Relaxed crystal structures

Cs2K2IrO4 (C2/m), relaxed in r2SCAN:
{"group": "C2/m", "cell": {"a": 10.321, "b": 6.539, "c": 6.185, "beta": 110.5}, "sites": [["Cs", "4i", 0.3868, 0, 0.177], ["K", "4i", 0.2011, 0, 0.5862], ["Ir", "2a", 0, 0, 0], ["O", "8j", 0.1134, 0.2065, 0.1969]]}

Sr2IrO4 (Cmce), relaxed in r2SCAN:
{"group": "Cmce", "cell": {"a": 12.951, "b": 5.478, "c": 5.479}, "sites": [["Sr", "8d", 0.3508, 0, 0], ["Ir", "4a", 0, 0, 0], ["O", "8d", 0.1595, 0, 0], ["O", "8f", 0, 0.196, 0.3041]]}

K2IrO4 (I4/mmm), relaxed in r2SCAN:
{"group": "I4/mmm", "cell": {"a": 3.89, "c": 13.355}, "sites": [["K", "4e", 0, 0, 0.3466], ["Ir", "2a", 0, 0, 0], ["O", "4e", 0, 0, 0.1409], ["O", "4c", 0, 0.5, 0]]}

Sr3Ir2O9 (R-3m), relaxed in r2SCAN:
{"group": "R-3m", "cell": {"a": 5.536, "c": 19.997}, "sites": [["Sr", "3a", 0, 0, 0], ["Sr", "6c", 0, 0, 0.2129], ["Ir", "6c", 0, 0, 0.394], ["O", "9e", 0.5, 0, 0], ["O", "18h", 0.168, 0.832, 0.1082]]}

Cs2IrO3 (Immm), relaxed in r2SCAN:
{"group": "Immm", "cell": {"a": 4.781, "b": 3.835, "c": 14.235}, "sites": [["Cs", "4i", 0, 0, 0.3478], ["Ir", "2a", 0, 0, 0], ["O", "4i", 0, 0, 0.1308], ["O", "2d", 0, 0.5, 0]]}

NaRuIrO6 (P312), relaxed in r2SCAN:
{"group": "P312", "cell": {"a": 5.205, "c": 4.898}, "sites": [["Na", "1a", 0, 0, 0], ["Ru", "1d", "1/3", "2/3", 0.5], ["Ir", "1f", "2/3", "1/3", 0.5], ["O", "6l", 0.3787, 0.0011, 0.2906]]}

CaIrO4 (P2/c), relaxed in r2SCAN:
{"group": "P2/c", "cell": {"a": 5.068, "b": 5.728, "c": 5.311, "beta": 94.83}, "sites": [["Ca", "2f", 0.5, 0.6922, 0.25], ["Ir", "2e", 0, 0.151, 0.25], ["O", "4g", 0.2015, 0.9035, 0.4578], ["O", "4g", 0.2392, 0.3692, 0.3806]]}

SrIrO4 (P2/c), relaxed in r2SCAN:
{"group": "P2/c", "cell": {"a": 5.378, "b": 5.832, "c": 5.417, "beta": 95.46}, "sites": [["Sr", "2f", 0.5, 0.7085, 0.25], ["Ir", "2e", 0, 0.1472, 0.25], ["O", "4g", 0.1926, 0.9092, 0.466], ["O", "4g", 0.2287, 0.3621, 0.3716]]}
